Relaxed crystal structures

NaSi (C2/c), no spin, relaxed in r2SCAN:
{"group": "C2/c", "cell": {"a": 12.097, "b": 6.422, "c": 11.061, "beta": 118.22}, "sites": [["Na", "8f", 0.3548, 0.6647, 0.3559], ["Na", "8f", 0.635, 0.9095, 0.4564], ["Si", "8f", 0.4354, 0.1968, 0.3086], ["Si", "8f", 0.5949, 0.4555, 0.3584]]}

KNaSi2 (C2/c), relaxed in r2SCAN:
{"group": "C2/c", "cell": {"a": 13.533, "b": 6.45, "c": 12.949, "beta": 125.4}, "sites": [["K", "8f", 0.3693, 0.7079, 0.366], ["Na", "8f", 0.6494, 0.9383, 0.4186], ["Si", "8f", 0.4454, 0.2251, 0.3015], ["Si", "8f", 0.5957, 0.4791, 0.3527]]}

CsNaSi2 (C2/c), relaxed in r2SCAN:
{"group": "C2/c", "cell": {"a": 14.957, "b": 6.536, "c": 14.682, "beta": 131.13}, "sites": [["Cs", "8f", 0.375, 0.7284, 0.3682], ["Na", "8f", 0.6545, 0.9567, 0.4095], ["Si", "8f", 0.4532, 0.2478, 0.2953], ["Si", "8f", 0.5966, 0.4996, 0.3497]]}

KNa3Si4 (Cc), relaxed in r2SCAN:
{"group": "Cc", "cell": {"a": 12.656, "b": 6.488, "c": 11.534, "beta": 119.84}, "sites": [["K", "4a", 0.36, 0.6947, 0.361], ["Na", "4a", 0.6449, 0.6558, 0.1487], ["Na", "4a", 0.6438, 0.9258, 0.463], ["Na", "4a", 0.3704, 0.9014, 0.0524], ["Si", "4a", 0.4411, 0.2071, 0.3143], ["Si", "4a", 0.5614, 0.1955, 0.1994], ["Si", "4a", 0.603, 0.4518, 0.3667], ["Si", "4a", 0.4167, 0.462, 0.155]]}

CsKSi2 (C2/c), relaxed in r2SCAN:
{"group": "C2/c", "cell": {"a": 14.706, "b": 7.008, "c": 13.626, "beta": 123.04}, "sites": [["Cs", "8f", 0.3631, 0.6909, 0.3586], ["K", "8f", 0.6462, 0.9399, 0.4405], ["Si", "8f", 0.4461, 0.2267, 0.2946], ["Si", "8f", 0.5833, 0.4633, 0.3461]]}

CsRbSi2 (C2/c), relaxed in r2SCAN:
{"group": "C2/c", "cell": {"a": 14.372, "b": 7.188, "c": 13.137, "beta": 117.99}, "sites": [["Cs", "8f", 0.3566, 0.6713, 0.3538], ["Rb", "8f", 0.6399, 0.9185, 0.4596], ["Si", "8f", 0.4428, 0.2006, 0.2965], ["Si", "8f", 0.5782, 0.4318, 0.3432]]}

RbKSi2 (C2/c), no spin, relaxed in r2SCAN:
{"group": "C2/c", "cell": {"a": 13.718, "b": 6.959, "c": 12.614, "beta": 117.87}, "sites": [["Rb", "8f", 0.3573, 0.6735, 0.3555], ["K", "8f", 0.6394, 0.9169, 0.4594], ["Si", "8f", 0.4411, 0.1972, 0.2996], ["Si", "8f", 0.5825, 0.4362, 0.3462]]}

Cs3RbSi4 (Cc), relaxed in r2SCAN:
{"group": "Cc", "cell": {"a": 14.43, "b": 7.276, "c": 13.173, "beta": 116.89}, "sites": [["Cs", "4a", 0.356, 0.6632, 0.353], ["Cs", "4a", 0.6432, 0.6645, 0.148], ["Cs", "4a", 0.6411, 0.9135, 0.4619], ["Rb", "4a", 0.3603, 0.9206, 0.0363], ["Si", "4a", 0.438, 0.196, 0.2911], ["Si", "4a", 0.5551, 0.1925, 0.2019], ["Si", "4a", 0.5773, 0.4156, 0.3437], ["Si", "4a", 0.4262, 0.4303, 0.1585]]}

Cs3RbSi4 (Cc), no spin, relaxed in r2SCAN:
{"group": "Cc", "cell": {"a": 14.348, "b": 7.329, "c": 13.167, "beta": 116.21}, "sites": [["Rb", "4a", 0.356, 0.6405, 0.352], ["Cs", "4a", 0.6415, 0.6572, 0.1518], ["Cs", "4a", 0.6396, 0.9152, 0.4714], ["Cs", "4a", 0.3564, 0.9254, 0.0309], ["Si", "4a", 0.4372, 0.1848, 0.2919], ["Si", "4a", 0.5629, 0.1903, 0.214], ["Si", "4a", 0.5684, 0.4192, 0.3454], ["Si", "4a", 0.4239, 0.4123, 0.1558]]}

Cs4GeSi3 (Cc), relaxed in r2SCAN:
{"group": "Cc", "cell": {"a": 14.582, "b": 7.374, "c": 13.307, "beta": 116.38}, "sites": [["Cs", "4a", 0.356, 0.6565, 0.352], ["Cs", "4a", 0.6397, 0.6556, 0.1501], ["Cs", "4a", 0.6419, 0.9204, 0.4698], ["Cs", "4a", 0.3571, 0.9208, 0.0343], ["Ge", "4a", 0.4344, 0.1841, 0.2953], ["Si", "4a", 0.5592, 0.1898, 0.2106], ["Si", "4a", 0.5716, 0.4166, 0.3442], ["Si", "4a", 0.4265, 0.4161, 0.1586]]}
